Relaxed surfaces of TbVSi (P4/nmm)

Miller indices refer to the conventional cell with roughly a = 4.0 Å, c = 7.5 Å. A slab's termination, or an adsorbate's site, needn't be the most stable one. Unless it was free, the lattice is the bulk crystal's, which may come from another functional.

A (001) slab (4 Si, 4 Tb and 4 V atoms, net moment 1.6 μB), relaxed in r2SCAN:
12
Lattice="3.8579 0 0 0 3.8579 0 0 0 28.4206" pbc="T T F"
Tb 0 1.929 7.799
Si 1.929 0 8.73
V 0 0 10.36
V 1.929 1.929 10.36
Si 0 1.929 12.036
Tb 1.929 0 13.069
Tb 0 1.929 15.351
Si 1.929 0 16.384
V 0 0 18.061
V 1.929 1.929 18.061
Si 0 1.929 19.69
Tb 1.929 0 20.622
